Relaxed point defects in InGa2Al3As6 (C222)

Each is one defect in a periodic cell, named by the atoms that it adds and removes. Nearby atoms may have rearranged, and its site needn't be the most stable one. Unless it was free, the lattice is the bulk crystal's, which may come from another functional.

One As vacancy (Al12As23Ga8In4, charge +3), relaxed in r2SCAN:
47
Lattice="2.875 -8.6226 5.7325 2.875 -8.6226 -5.7325 8.625 8.6226 0" pbc="T T T"
As 7.219 -4.341 -4.359
As 4.415 -7.115 -4.241
As 9.996 -1.518 -4.22
Al 2.555 -6.025 -3.198
Al 6.065 -2.598 -3.198
Al 8.655 -5.682 -2.866
Al 11.474 -2.926 -2.852
Al 8.621 0.001 -2.867
Al 5.719 -8.634 -2.818
As 4.375 -10.171 -1.507
As 7.123 -7.092 -1.534
As 7.262 -1.489 -1.452
As 9.985 1.486 -1.452
As 7.186 -12.935 -1.421
As 10.059 -4.321 -1.412
As 7.185 4.316 -1.41
Ga 8.611 -14.322 -0.03
Ga 5.759 -11.547 -0.03
In 8.648 -8.616 -0.014
Ga 11.474 -5.757 -0.035
Ga 8.673 -2.901 -0.013
In 11.512 -0.061 -0.011
In 5.736 0.063 -0.01
Ga 8.575 2.903 -0.013
Ga 6.067 -6.021 0.315
Ga 2.554 -2.598 0.319
As 7.217 -4.256 1.434
As 12.897 -4.287 1.37
As 10.026 4.257 1.436
As 7.078 -10.134 1.492
As 4.34 -7.156 1.526
As 10.124 -7.106 1.511
As 4.283 -1.465 1.529
As 9.998 -1.52 1.512
As 7.251 1.518 1.513
Al 5.776 -8.609 2.912
Al 2.883 -5.703 2.893
Al 8.645 -5.695 2.879
Al 5.738 -2.919 2.893
Al 11.465 -2.944 2.867
Al 8.623 -0.001 2.854
As 4.378 -10.16 4.194
As 7.122 -7.078 4.225
As 7.248 -1.508 4.212
As 10.001 1.502 4.21
Ga 8.646 -2.866 5.703
In 11.475 -0.013 5.716

One As vacancy (Al12As23Ga8In4, charge -3), loosely relaxed in r2SCAN:
47
Lattice="2.875 -8.6226 5.7325 2.875 -8.6226 -5.7325 8.625 8.6226 0" pbc="T T T"
Ga 5.567 -5.936 -5.689
Ga 8.681 -2.828 -5.644
In 3.743 -7.715 -4.636
As 7.136 -4.357 -4.405
As 10.197 -1.334 -4.353
Al 5.615 -8.844 -3.091
Al 2.681 -5.837 -3.025
Al 8.534 -5.707 -2.894
Al 5.727 -2.99 -2.916
Al 11.434 -2.889 -2.922
Al 8.657 -0.087 -2.936
As 6.985 -7.208 -1.668
As 4.365 -10.229 -1.482
As 4.225 -4.427 -1.547
As 7.22 -1.55 -1.546
As 9.876 1.489 -1.472
As 10.034 -4.341 -1.447
As 13.114 -7.185 -1.308
As 1.388 -1.295 -1.322
In 8.572 -8.623 -0.085
Ga 5.696 -5.783 -0.091
Ga 11.558 -5.74 -0.072
Ga 2.828 -2.898 -0.148
Ga 5.747 -11.582 0
Ga 8.624 -2.9 -0.019
In 5.747 0.004 -0.021
In 11.493 -0.003 -0.038
Ga 8.571 2.905 0.036
As 10.154 -7.147 1.432
As 7.197 -4.379 1.351
As 1.434 -4.302 1.39
As 12.823 -4.231 1.436
As 4.313 -1.649 1.416
As 7.114 -10.151 1.479
As 4.372 -7.124 1.506
As 9.972 -1.477 1.518
As 7.235 1.504 1.566
Al 8.683 -5.735 2.818
Al 5.795 -2.956 2.836
Al 5.737 -8.675 2.905
Al 2.836 -5.71 2.883
Al 11.531 -2.771 2.958
Al 8.725 0.085 2.977
As 7.168 -7.099 4.159
As 7.289 -1.516 4.209
As 4.335 -4.307 4.264
As 10.056 -4.278 4.313

One As vacancy (Al12As23Ga8In4, charge +1), loosely relaxed in r2SCAN:
47
Lattice="2.875 -8.6226 5.7325 2.875 -8.6226 -5.7325 8.625 8.6226 0" pbc="T T T"
In 3.274 -8.317 -5.194
As 7.247 -4.255 -4.305
As 10.064 -1.457 -4.24
Al 5.592 -8.712 -3.009
Al 8.622 -5.747 -2.881
Al 11.446 -2.96 -2.884
Al 5.721 -2.914 -2.884
Al 8.574 -0.052 -2.914
Al 2.716 -5.697 -2.848
As 6.987 -7.15 -1.661
As 4.322 -10.178 -1.526
As 4.293 -4.377 -1.493
As 7.24 -1.55 -1.507
As 9.944 1.452 -1.522
As 7.152 -12.907 -1.438
As 10.038 -4.357 -1.417
As 1.449 -1.406 -1.374
As 7.186 4.298 -1.419
As 13.043 -7.166 -1.312
In 8.543 -8.618 -0.089
Ga 2.842 -2.932 -0.06
Ga 5.747 -11.491 0.013
Ga 5.722 -5.766 -0.045
Ga 11.5 -5.748 -0.011
Ga 8.629 -2.92 0.001
In 11.488 -0.018 0
Ga 8.615 2.895 0.011
In 5.823 -0.025 0.065
As 10.08 -7.138 1.448
As 7.16 -4.34 1.375
As 12.902 -4.272 1.4
As 4.223 -1.553 1.447
As 10.062 4.282 1.414
As 7.104 -10.115 1.502
As 4.371 -7.123 1.499
As 10 -1.531 1.515
As 7.329 1.485 1.57
Al 8.637 -5.698 2.825
Al 5.758 -2.908 2.829
Al 5.707 -8.641 2.891
Al 2.853 -5.755 2.876
Al 11.499 -2.857 2.943
Al 8.738 -0.005 2.974
As 7.19 -7.168 4.222
As 7.245 -1.511 4.209
Ga 6.04 -5.447 5.443
Ga 8.694 -2.82 5.704

One As vacancy (Al12As23Ga8In4, charge -1), relaxed in r2SCAN:
47
Lattice="2.875 -8.6226 5.7325 2.875 -8.6226 -5.7325 8.625 8.6226 0" pbc="T T T"
Ga 5.285 -5.594 -5.275
In 3.366 -8.562 -5.19
As 7.196 -4.257 -4.31
As 10.02 -1.529 -4.259
Al 3.205 -5.633 -3.267
Al 5.487 -8.774 -3.147
Al 8.604 -5.718 -2.908
Al 11.434 -2.988 -2.883
Al 5.819 -2.834 -2.855
Al 8.659 0.001 -2.911
As 6.956 -7.199 -1.739
As 10.175 1.589 -1.747
As 4.299 -10.173 -1.538
As 4.367 -4.317 -1.5
As 7.286 -1.44 -1.462
As 7.168 -12.878 -1.411
As 10.036 -4.38 -1.393
As 1.469 -1.494 -1.446
As 13.086 -7.204 -1.267
In 8.539 -8.621 -0.112
Ga 5.745 -5.771 -0.079
Ga 2.884 -2.958 -0.079
In 11.48 0.047 -0.068
Ga 8.71 2.884 -0.102
Ga 5.726 -11.453 -0.039
Ga 11.516 -5.767 0.033
Ga 8.629 -2.901 0.023
In 5.735 0.053 0.041
As 4.32 -12.883 1.378
As 1.451 -4.354 1.403
As 7.17 -4.361 1.387
As 4.254 -1.594 1.443
As 7.114 -10.093 1.515
As 4.377 -7.116 1.499
As 10.031 -7.142 1.503
As 10.033 -1.496 1.491
As 7.362 1.519 1.52
Al 5.752 -2.941 2.848
Al 5.744 -8.602 2.943
Al 2.878 -5.722 2.923
Al 11.518 -2.899 2.882
Al 8.514 -5.754 2.952
Al 8.752 0.018 2.962
As 7.263 -1.513 4.188
As 10.055 -4.331 4.286
As 6.926 -7.034 4.456
Ga 8.637 -2.89 5.715

One As vacancy (Al12As23Ga8In4, charge -2, atomic moments summing to 0.4 μB), loosely relaxed in r2SCAN:
47
Lattice="2.875 -8.6226 5.7325 2.875 -8.6226 -5.7325 8.625 8.6226 0" pbc="T T T"
Ga 8.656 -2.856 -5.66
In 3.617 -7.805 -4.905
As 7.131 -4.38 -4.402
As 10.15 -1.366 -4.345
Al 5.589 -8.769 -3.036
Al 2.719 -5.882 -2.978
Al 8.55 -5.717 -2.898
Al 5.731 -2.998 -2.919
Al 11.428 -2.901 -2.926
Al 8.625 -0.08 -2.941
As 6.981 -7.18 -1.651
As 4.34 -10.209 -1.496
As 4.23 -4.426 -1.544
As 10.031 -4.339 -1.451
As 7.232 -1.571 -1.55
As 9.883 1.463 -1.473
As 7.182 4.33 -1.417
As 13.108 -7.131 -1.303
As 1.439 -1.291 -1.315
In 8.558 -8.629 -0.078
Ga 5.695 -5.762 -0.072
Ga 2.838 -2.911 -0.105
Ga 5.757 -11.565 -0.01
Ga 11.539 -5.709 -0.045
Ga 8.632 -2.902 -0.013
In 5.787 0.006 -0.024
In 11.492 -0.003 -0.016
Ga 2.72 2.658 0.013
Ga 8.573 2.895 0.032
As 10.129 -7.129 1.422
As 7.18 -4.348 1.35
As 4.272 -1.574 1.424
As 10.054 4.301 1.396
As 7.108 -10.156 1.488
As 4.374 -7.119 1.502
As 12.88 -4.253 1.452
As 9.993 -1.498 1.529
As 7.273 1.485 1.587
Al 8.675 -5.709 2.806
Al 5.772 -2.926 2.832
Al 5.765 -8.641 2.897
Al 2.873 -5.686 2.879
Al 11.53 -2.791 2.982
Al 8.743 0.043 3.002
As 7.209 -7.101 4.158
As 7.268 -1.519 4.215
As 4.348 -4.295 4.279

One As vacancy (Al12As23Ga8In4, charge -4, atomic moments summing to 0.5 μB), loosely relaxed in r2SCAN:
47
Lattice="2.875 -8.6226 5.7325 2.875 -8.6226 -5.7325 8.625 8.6226 0" pbc="T T T"
Ga 5.515 -5.987 -5.656
Ga 8.692 -2.826 -5.604
In 3.761 -7.752 -4.634
As 7.109 -4.379 -4.421
As 10.237 -1.293 -4.374
Al 5.631 -8.736 -3.036
Al 2.785 -5.857 -3.017
Al 8.527 -5.698 -2.9
Al 5.73 -3.004 -2.914
Al 11.442 -2.858 -2.926
Al 8.698 -0.067 -2.932
As 7.041 -7.189 -1.595
As 7.229 -1.54 -1.564
As 4.384 -10.214 -1.48
As 4.23 -4.392 -1.501
As 10.041 -4.33 -1.463
As 9.905 1.509 -1.466
Ga 5.704 -5.766 -0.069
Ga 11.572 -5.761 -0.11
Ga 2.827 -2.865 -0.122
Ga 5.739 -11.6 0
In 8.607 -8.624 -0.045
Ga 8.622 -2.901 -0.031
In 5.71 -0.012 -0.049
In 11.49 -0.01 -0.039
Ga 8.563 2.912 0.023
As 7.198 -4.364 1.371
As 12.848 -4.286 1.431
As 10.046 4.335 1.386
As 7.12 -10.166 1.477
As 4.364 -7.125 1.503
As 10.182 -7.133 1.451
As 4.296 -1.612 1.464
As 9.966 -1.492 1.509
As 7.188 1.503 1.521
Al 8.682 -5.739 2.827
Al 5.724 -8.689 2.892
Al 2.802 -5.725 2.873
Al 5.779 -2.95 2.857
Al 11.547 -2.808 2.928
Al 8.666 0.086 2.921
As 7.14 -7.104 4.143
As 7.286 -1.521 4.219
As 4.318 -4.338 4.263
As 10.052 -4.273 4.303
As 10.174 1.392 4.34
As 4.244 -9.941 4.382

One Ga vacancy (Al12As24Ga7In4, charge -3), relaxed in r2SCAN:
47
Lattice="2.875 -8.6226 5.7325 2.875 -8.6226 -5.7325 8.625 8.6226 0" pbc="T T T"
As 7.151 -4.308 -4.297
As 4.374 -7.043 -4.239
As 9.975 -1.507 -4.246
Al 5.639 -8.65 -2.86
Al 2.79 -5.634 -2.917
Al 5.687 -2.835 -2.893
Al 8.617 0.022 -2.867
Al 8.61 -5.694 -2.842
Al 11.55 -2.824 -2.85
As 4.5 -10.255 -1.459
As 7.116 -7.153 -1.514
As 12.886 -7.069 -1.511
As 7.272 -1.523 -1.498
As 10.02 1.501 -1.491
As 4.314 -4.321 -1.419
As 10.104 -4.304 -1.426
As 7.167 4.322 -1.401
As 7.08 -12.803 -1.348
In 2.961 -8.712 -0.093
In 5.756 -17.212 0.008
Ga 11.45 -11.512 0.003
Ga 5.745 -5.754 0
Ga 2.876 -2.891 -0.005
Ga 8.67 -2.894 0.004
In 5.746 -0.001 -0.005
Ga 8.636 2.902 -0.003
In 8.522 -8.72 0.101
Ga 11.572 -5.651 0.091
As 4.424 -12.785 1.322
As 6.97 -10.299 1.425
As 1.441 -4.312 1.424
As 7.204 -4.311 1.398
As 4.381 -7.165 1.499
As 10.111 -7.124 1.471
As 4.245 -1.504 1.511
As 10.036 -1.508 1.523
As 7.252 1.517 1.519
Al 5.84 -8.685 2.827
Al 11.553 -2.994 2.836
Al 2.975 -5.662 2.889
Al 8.633 -5.722 2.862
Al 5.701 -2.993 2.889
Al 8.642 0.003 2.887
As 4.366 -10.126 4.227
As 7.12 -7.104 4.233
As 7.21 -1.503 4.215
Ga 5.681 -5.64 5.635

One Ga vacancy (Al12As24Ga7In4, charge -2, atomic moments summing to 0.6 μB), relaxed in r2SCAN:
47
Lattice="2.875 -8.6226 5.7325 2.875 -8.6226 -5.7325 8.625 8.6226 0" pbc="T T T"
Ga 8.596 -2.899 -5.73
As 7.156 -4.283 -4.279
As 4.349 -7.056 -4.218
As 9.98 -1.507 -4.239
Al 5.692 -8.635 -2.872
Al 2.785 -5.63 -2.902
Al 11.531 -2.872 -2.864
Al 5.679 -2.818 -2.881
Al 8.62 0.017 -2.858
Al 8.613 -5.695 -2.838
As 4.504 -10.26 -1.515
As 7.13 -7.149 -1.501
As 12.86 -7.077 -1.496
As 7.259 -1.506 -1.493
As 10.046 1.472 -1.489
As 7.12 -12.86 -1.448
As 4.316 -4.318 -1.42
As 10.088 -4.306 -1.413
As 7.186 4.312 -1.406
In 2.978 -8.738 -0.053
In 5.751 -17.219 0.002
Ga 8.557 -14.261 -0.007
Ga 5.743 -5.749 0
Ga 2.877 -2.892 -0.013
Ga 8.656 -2.878 0.008
In 5.739 0.036 -0.02
Ga 8.638 2.874 -0.014
In 8.534 -8.712 0.117
Ga 11.556 -5.649 0.111
As 4.44 -12.787 1.304
As 6.969 -10.292 1.416
As 7.2 -4.311 1.399
As 10.051 4.306 1.396
As 4.39 -7.159 1.509
As 10.109 -7.12 1.491
As 4.251 -1.488 1.481
As 10.037 -1.52 1.533
As 7.251 1.519 1.519
Al 5.834 -8.684 2.837
Al 11.567 -3.001 2.835
Al 2.891 -5.7 2.852
Al 8.627 -5.71 2.872
Al 5.731 -2.923 2.855
Al 8.637 0.001 2.884
As 4.366 -10.127 4.225
As 7.083 -7.067 4.233
As 7.224 -1.497 4.232

One Al vacancy (Al11As24Ga8In4, charge -3), loosely relaxed in r2SCAN:
47
Lattice="2.875 -8.6226 5.7325 2.875 -8.6226 -5.7325 8.625 8.6226 0" pbc="T T T"
Ga 5.653 -5.761 -5.688
Ga 8.615 -2.88 -5.718
In 2.953 -8.524 -5.645
As 7.189 -4.322 -4.324
As 10.022 -1.509 -4.226
As 4.503 -7.176 -4.073
Al 2.914 -5.72 -2.937
Al 5.744 -2.919 -2.885
Al 8.637 -0.004 -2.861
Al 8.567 -5.746 -2.794
Al 11.556 -2.874 -2.798
As 4.523 -10.021 -1.676
As 6.975 -7.229 -1.677
As 1.502 -1.5 -1.475
As 7.24 -1.506 -1.499
As 10.02 1.511 -1.508
As 7.182 -12.93 -1.425
As 4.317 -4.317 -1.425
As 10.062 -4.31 -1.417
As 7.187 4.31 -1.404
Ga 5.665 -11.464 -0.082
In 2.956 -8.712 -0.086
In 8.542 -8.533 -0.085
Ga 5.835 -5.778 -0.083
Ga 11.494 -5.716 0.009
Ga 2.972 -2.858 0.045
Ga 8.627 -2.902 0.01
Ga 8.634 2.881 0.014
In 5.672 -0.095 0.087
As 1.435 -4.302 1.407
As 7.194 -4.332 1.416
As 12.926 -4.289 1.415
As 7.12 -10.132 1.474
As 4.379 -7.115 1.472
As 10.115 -7.129 1.505
As 10.008 -1.495 1.505
As 7.227 1.509 1.51
As 4.123 -1.446 1.658
Al 2.88 -5.703 2.846
Al 5.71 -2.899 2.799
Al 5.749 -8.622 2.859
Al 8.619 -5.722 2.884
Al 11.504 -2.899 2.885
Al 8.612 0.005 2.873
As 7.231 -1.511 4.228
As 10.009 1.507 4.234
As 7.122 -7.124 4.257

One Al vacancy (Al11As24Ga8In4, charge -2, atomic moments summing to 0.5 μB), relaxed in r2SCAN:
47
Lattice="2.875 -8.6226 5.7325 2.875 -8.6226 -5.7325 8.625 8.6226 0" pbc="T T T"
In 2.976 -8.597 -5.632
As 7.196 -4.289 -4.333
As 10.028 -1.521 -4.208
As 4.491 -7.104 -4.115
Al 2.908 -5.71 -2.887
Al 5.743 -2.905 -2.877
Al 8.624 0.001 -2.87
Al 8.577 -5.713 -2.825
Al 11.556 -2.907 -2.799
As 4.508 -10.068 -1.658
As 6.959 -7.144 -1.683
As 12.909 -7.128 -1.469
As 1.521 -1.523 -1.477
As 7.242 -1.5 -1.493
As 10.019 1.501 -1.506
As 7.193 -12.925 -1.425
As 4.309 -4.305 -1.419
As 10.059 -4.318 -1.41
As 7.188 4.306 -1.402
Ga 5.678 -11.486 -0.067
In 2.962 -8.712 -0.092
In 8.503 -8.569 -0.12
Ga 5.803 -5.745 -0.058
Ga 8.59 -14.35 0.022
Ga 11.496 -11.483 0.002
Ga 11.498 -5.725 0.014
Ga 8.624 -2.897 0.013
Ga 8.63 2.872 0.018
Ga 2.97 -2.864 0.059
In 5.667 -0.092 0.103
As 4.313 -12.924 1.42
As 1.441 -4.316 1.403
As 7.194 -4.332 1.418
As 7.108 -10.137 1.474
As 4.376 -7.117 1.473
As 10.094 -7.145 1.47
As 10.009 -1.493 1.501
As 7.227 1.502 1.519
As 4.103 -1.44 1.652
Al 5.693 -2.889 2.78
Al 5.748 -8.618 2.862
Al 2.886 -5.711 2.856
Al 8.626 -5.725 2.874
Al 11.5 -2.903 2.882
Al 8.624 -0.001 2.884
As 7.214 -1.517 4.209
As 7.137 -7.127 4.257

One In vacancy (Al12As24Ga8In3, charge -3), relaxed in r2SCAN:
47
Lattice="2.875 -8.6226 5.7325 2.875 -8.6226 -5.7325 8.625 8.6226 0" pbc="T T T"
Ga 5.659 -5.811 -5.642
Ga 8.715 -2.812 -5.643
As 4.175 -7.311 -4.402
As 10.198 -1.315 -4.403
As 7.187 -4.312 -4.347
Al 5.665 -8.559 -2.94
Al 2.953 -5.779 -2.945
Al 8.62 -5.682 -2.869
Al 5.754 -2.94 -2.868
Al 11.422 -2.844 -2.945
Al 8.708 -0.064 -2.94
As 4.374 -10.145 -1.523
As 7.12 -7.125 -1.522
As 7.254 -1.501 -1.52
As 10.001 1.518 -1.525
As 4.291 -4.318 -1.417
As 10.084 -4.308 -1.419
As 7.192 4.335 -1.421
Ga 11.591 -5.795 -0.101
Ga 2.785 -2.826 -0.098
Ga 5.743 -11.539 -0.004
In 2.875 -8.623 -0.004
In 8.642 -8.62 0.002
Ga 5.734 -5.734 -0.004
Ga 8.64 -2.889 -0.005
In 5.732 -0.002 0.004
Ga 8.632 2.916 -0.004
As 1.444 -4.29 1.414
As 7.186 -4.313 1.42
As 12.93 -4.337 1.415
As 7.122 -10.135 1.508
As 4.37 -7.111 1.53
As 10.16 -7.102 1.501
As 4.216 -1.524 1.503
As 10.004 -1.515 1.528
As 7.253 1.51 1.509
Al 5.674 -8.703 2.932
Al 2.777 -5.765 2.917
Al 8.637 -5.721 2.881
Al 5.738 -2.903 2.882
Al 11.596 -2.86 2.916
Al 8.702 0.081 2.932
As 7.092 -7.116 4.224
As 7.284 -1.51 4.224
As 4.309 -4.34 4.311
As 4.189 -9.965 4.384
As 10.188 1.336 4.385

One In vacancy (Al12As24Ga8In3, charge -2, atomic moments summing to 0.5 μB), relaxed in r2SCAN:
47
Lattice="2.875 -8.6226 5.7325 2.875 -8.6226 -5.7325 8.625 8.6226 0" pbc="T T T"
Ga 5.673 -5.807 -5.63
Ga 8.708 -2.82 -5.628
As 4.153 -7.294 -4.424
As 10.214 -1.321 -4.423
As 7.189 -4.314 -4.331
Al 5.644 -8.55 -2.947
Al 2.95 -5.78 -2.926
Al 8.623 -5.692 -2.858
Al 5.753 -2.933 -2.858
Al 11.43 -2.837 -2.932
Al 8.724 -0.078 -2.94
As 4.378 -10.138 -1.521
As 7.1 -7.118 -1.529
As 7.272 -1.512 -1.521
As 9.997 1.512 -1.524
As 7.2 -12.954 -1.405
As 4.273 -4.297 -1.416
As 10.108 -4.326 -1.423
As 7.183 4.33 -1.409
Ga 5.744 -11.528 0
In 2.875 -8.621 -0.007
In 8.622 -8.609 -0.001
Ga 11.579 -5.795 -0.027
Ga 5.732 -5.711 -0.014
Ga 8.642 -2.915 -0.012
Ga 2.783 -2.813 -0.05
In 5.751 -0.015 0.007
Ga 8.633 2.908 -0.002
As 4.323 -12.956 1.426
As 1.43 -4.289 1.422
As 7.187 -4.315 1.418
As 7.12 -10.134 1.516
As 4.387 -7.106 1.508
As 10.151 -7.123 1.519
As 4.216 -1.509 1.515
As 10.003 -1.534 1.504
As 7.266 1.507 1.524
Al 5.693 -8.662 2.922
Al 2.85 -5.726 2.886
Al 8.634 -5.717 2.886
Al 5.738 -2.907 2.879
Al 11.552 -2.888 2.899
Al 8.676 0.002 2.913
As 7.109 -7.115 4.238
As 7.265 -1.525 4.243
As 4.202 -9.989 4.321
As 10.135 1.398 4.291

One interstitial As atom (Al12As25Ga8In4, charge +3), relaxed in r2SCAN:
49
Lattice="2.875 -8.6226 5.7325 2.875 -8.6226 -5.7325 8.625 8.6226 0" pbc="T T T"
In 3.02 -8.751 -5.583
As 7.172 -4.3 -4.347
As 4.393 -7.062 -4.221
As 9.944 -1.512 -4.231
Al 5.739 -8.592 -2.869
Al 2.878 -5.684 -2.87
Al 8.5 -5.705 -2.877
As 11.497 -5.722 -2.852
Al 5.74 -2.927 -2.893
Al 8.622 0.023 -2.862
Al 11.498 -2.776 -2.845
As 4.404 -10.099 -1.486
As 7.117 -7.124 -1.486
As 7.264 -1.533 -1.546
As 10.035 1.498 -1.536
As 7.204 -12.903 -1.386
As 4.342 -4.336 -1.428
As 10.03 -4.279 -1.365
Ga 8.623 2.895 -0.155
Ga 2.992 -2.807 -0.12
In 5.618 -0.133 -0.138
Ga 8.627 -14.338 -0.012
Ga 5.765 -11.491 0.003
In 2.897 -8.594 -0.001
In 8.614 -8.636 0.002
Ga 5.759 -5.726 -0.005
Ga 8.5 -2.796 0.123
Ga 11.515 -5.73 0.167
As 4.346 -12.893 1.432
As 1.467 -4.272 1.374
As 7.169 -4.333 1.428
As 7.196 1.446 1.433
As 7.126 -10.134 1.512
As 4.405 -7.106 1.492
As 10.092 -7.135 1.526
As 4.231 -1.522 1.543
As 10.042 -1.511 1.483
Al 5.778 -8.603 2.848
Al 3.01 -5.687 2.873
Al 8.633 -5.694 2.862
Al 5.756 -2.927 2.869
Al 11.506 -2.918 2.863
Al 8.628 -0.119 2.876
As 4.39 -10.122 4.188
As 7.12 -7.074 4.213
As 7.23 -1.534 4.244
As 10.047 -4.28 4.293
As 10.076 1.456 4.296
Ga 8.612 -2.905 5.719

One interstitial As atom (Al12As25Ga8In4, charge -1), loosely relaxed in r2SCAN:
49
Lattice="2.875 -8.6226 5.7325 2.875 -8.6226 -5.7325 8.625 8.6226 0" pbc="T T T"
Ga 8.602 -2.898 -5.718
As 7.167 -4.274 -4.299
As 10.002 -1.558 -4.254
As 3.459 -7.576 -3.341
Al 5.701 -8.601 -2.877
Al 5.753 -2.862 -2.855
Al 8.711 0.041 -2.875
Al 8.571 -5.676 -2.828
Al 11.525 -2.89 -2.839
Al 2.689 -5.499 -2.632
As 7.065 -7.083 -1.51
As 7.281 -1.467 -1.52
As 7.207 -12.893 -1.437
As 4.431 -10.183 -1.44
As 10.065 -4.298 -1.421
As 4.33 -4.217 -1.351
As 7.171 4.325 -1.412
As 9.846 1.591 -1.329
Ga 11.536 -5.732 -0.06
Ga 5.766 -11.549 0.045
In 2.891 -8.586 -0.033
In 8.599 -8.61 -0.038
Ga 5.748 -5.699 0.014
Ga 8.639 -2.86 -0.02
Ga 2.884 -2.824 0.045
In 5.724 0.009 -0.004
Ga 8.512 2.951 0.135
As 2.314 0.98 0.618
As 10.212 -7.141 1.417
As 1.439 -4.274 1.436
As 7.252 -4.318 1.393
As 12.899 -4.318 1.399
As 7.127 -10.117 1.506
As 4.385 -7.09 1.509
As 9.996 -1.482 1.49
As 4.315 -1.543 1.572
As 7.16 1.522 1.575
Al 2.905 -5.672 2.846
Al 8.767 -5.703 2.754
Al 5.818 -2.947 2.845
Al 11.473 -2.94 2.818
Al 5.758 -8.599 2.882
Al 8.61 0.011 2.855
As 4.369 -10.212 4.143
As 7.287 -7.077 4.065
As 7.259 -1.509 4.228
As 10.024 1.533 4.167
Ga 5.921 -5.584 5.548
In 11.453 -0.051 5.632

One interstitial As atom (Al12As25Ga8In4, charge -3), relaxed in r2SCAN:
49
Lattice="2.875 -8.6226 5.7325 2.875 -8.6226 -5.7325 8.625 8.6226 0" pbc="T T T"
As 4.484 -7.144 -4.291
As 7.26 -4.5 -4.219
As 10.108 -1.558 -4.152
Al 2.959 -5.744 -2.985
Al 5.779 -2.983 -2.9
Al 8.636 -0.033 -2.906
Al 6.024 -8.549 -2.821
Al 8.576 -6.07 -2.778
Al 11.574 -2.961 -2.815
As 8.591 -8.631 -2.663
As 7.242 -1.535 -1.558
As 10.142 1.444 -1.644
As 4.481 -10.116 -1.524
As 12.776 -7.137 -1.526
As 10.031 -4.402 -1.466
As 4.2 -4.271 -1.479
As 7.302 4.266 -1.472
As 6.824 -6.826 -1.124
Ga 2.681 -2.881 -0.217
Ga 8.806 2.861 -0.2
Ga 8.606 -2.937 -0.073
Ga 5.782 -11.514 -0.002
In 2.918 -8.648 -0.01
In 8.613 -8.604 -0.023
In 14.344 -8.597 -0.013
Ga 11.476 -5.732 -0.004
In 5.74 -0.016 0.009
Ga 5.52 -5.43 0.219
Ga 5.985 5.46 0.209
As 4.049 -1.638 1.249
As 7.433 1.601 1.261
As 4.317 -12.937 1.385
As 9.901 -1.487 1.441
As 10.059 4.304 1.35
As 7.143 -10.147 1.515
As 10.111 -7.093 1.519
As 7.123 -4.109 1.52
As 4.28 -7.058 1.576
Al 11.423 -2.888 2.746
Al 5.743 -8.585 2.826
Al 8.6 -5.636 2.838
Al 2.808 -5.662 2.918
Al 8.353 -0.083 2.913
Al 5.794 -2.544 2.953
As 4.234 -10.07 4.081
As 7.14 -7.091 4.177
As 4.352 -4.225 4.269
As 7.543 -1.768 4.613
Ga 5.778 -5.682 5.664

One interstitial As atom (Al12As25Ga8In4, charge +2, atomic moments summing to 0.5 μB), loosely relaxed in r2SCAN:
49
Lattice="2.875 -8.6226 5.7325 2.875 -8.6226 -5.7325 8.625 8.6226 0" pbc="T T T"
As 4.451 -7.052 -4.358
As 7.206 -4.3 -4.322
As 9.989 -1.536 -4.282
Al 5.864 -8.604 -2.895
Al 8.623 -5.702 -2.872
Al 2.905 -5.634 -2.863
Al 5.773 -2.918 -2.865
Al 11.484 -2.948 -2.872
Al 8.587 -0.024 -2.899
As 3.108 -8.409 -2.546
As 7.14 -7.1 -1.495
As 7.266 -1.525 -1.505
As 4.451 -10.23 -1.446
As 4.338 -4.302 -1.406
As 10.062 -4.325 -1.419
As 9.896 1.561 -1.445
As 7.181 4.294 -1.437
In 8.649 -8.622 -0.02
Ga 5.769 -5.717 -0.014
Ga 11.504 -5.744 -0.039
Ga 2.88 -2.887 -0.027
Ga 8.616 -2.923 -0.026
In 5.771 0.001 -0.02
Ga 8.515 3.008 0.146
Ga 5.893 -11.611 0.161
In 11.491 -0.007 0.263
As 1.467 -4.282 1.419
As 7.196 -4.32 1.404
As 12.917 -4.335 1.408
As 7.175 -10.101 1.534
As 4.426 -7.055 1.545
As 10.148 -7.11 1.472
As 9.948 -1.587 1.547
As 4.265 -1.524 1.462
As 7.233 1.488 1.529
Al 8.65 -5.716 2.821
Al 5.766 -2.904 2.826
Al 5.769 -8.616 2.874
Al 2.869 -5.689 2.873
Al 11.513 -2.94 2.88
Al 8.616 -0.01 2.877
As 4.399 -10.15 4.192
As 7.18 -7.12 4.188
As 7.236 -1.519 4.206
As 9.998 1.516 4.191
As 4.319 -4.281 4.285
Ga 5.878 -5.629 5.598
In 11.5 -0.014 5.636
Ga 8.601 -2.91 5.679

One interstitial As atom (Al12As25Ga8In4, charge -2, atomic moments summing to 0.6 μB), relaxed in r2SCAN:
49
Lattice="2.875 -8.6226 5.7325 2.875 -8.6226 -5.7325 8.625 8.6226 0" pbc="T T T"
Ga 8.812 -3.092 -5.508
As 4.476 -7.151 -4.297
As 7.247 -4.476 -4.226
As 10.101 -1.536 -4.144
Al 2.959 -5.751 -2.985
Al 5.979 -8.581 -2.852
Al 5.779 -2.98 -2.886
Al 8.636 -0.014 -2.887
Al 8.6 -6.017 -2.801
Al 11.568 -2.951 -2.818
As 8.572 -8.622 -2.736
As 7.247 -1.531 -1.551
As 10.126 1.473 -1.629
As 7.219 -12.859 -1.452
As 4.469 -10.115 -1.518
As 12.79 -7.138 -1.517
As 10.038 -4.391 -1.456
As 4.255 -4.328 -1.473
As 7.259 4.313 -1.46
As 6.861 -6.87 -1.182
Ga 2.711 -2.936 -0.234
Ga 8.785 2.906 -0.204
Ga 8.612 -2.931 -0.061
Ga 5.773 -11.516 0.001
In 2.91 -8.634 -0.015
In 8.618 -8.606 0.016
Ga 11.485 -5.729 0
In 5.74 -0.018 -0.013
Ga 5.571 -5.498 0.253
As 4.049 -1.663 1.257
As 7.426 1.623 1.273
As 4.318 -12.938 1.392
As 1.438 -4.317 1.361
As 9.91 -1.478 1.44
As 7.137 -10.157 1.526
As 10.117 -7.081 1.532
As 7.137 -4.123 1.523
As 4.284 -7.082 1.59
Al 11.423 -2.887 2.747
Al 5.743 -8.605 2.845
Al 2.814 -5.672 2.919
Al 8.602 -5.636 2.855
Al 5.757 -2.589 2.932
Al 8.395 -0.045 2.886
As 4.253 -10.104 4.093
As 7.137 -7.096 4.183
As 7.498 -1.719 4.549
Ga 5.776 -5.689 5.673
In 11.481 0.008 5.713
